Relaxed structures from a DFT study of anatase TiO2; (100) film at +3% biaxial strain

They can include metastable forms, forms that only their symmetry keeps from distorting, and reference structures, such as a clean host or a free molecule. Many lattices were held, and may come from another functional. Learned potentials proposed many of the starting structures, and made any amorphous part.

A crystal, started in the anatase structure (TiO2), relaxed in r2SCAN+rVV10 while clamped as a (100) film:
{"group": "Imma", "cell": {"a": 3.683, "b": 3.888, "c": 9.814}, "sites": [["O", "4e", 0, 0.25, 0.3307], ["O", "4e", 0, 0.25, 0.9211], ["Ti", "4e", 0, 0.25, 0.1194]]}

A crystal, started in the anatase structure (TiO2), relaxed in LDA while clamped as a (100) film:
{"group": "Imma", "cell": {"a": 3.652, "b": 3.855, "c": 9.745}, "sites": [["O", "4e", 0, 0.25, 0.3301], ["O", "4e", 0, 0.25, 0.9208], ["Ti", "4e", 0, 0.25, 0.1194]]}

A crystal, started in the anatase structure (TiO2), loosely relaxed in PBEsol while clamped as a (100) film:
{"group": "Imma", "cell": {"a": 3.676, "b": 3.883, "c": 9.839}, "sites": [["O", "4e", 0, 0.25, 0.3301], ["O", "4e", 0, 0.25, 0.9215], ["Ti", "4e", 0, 0.25, 0.1192]]}
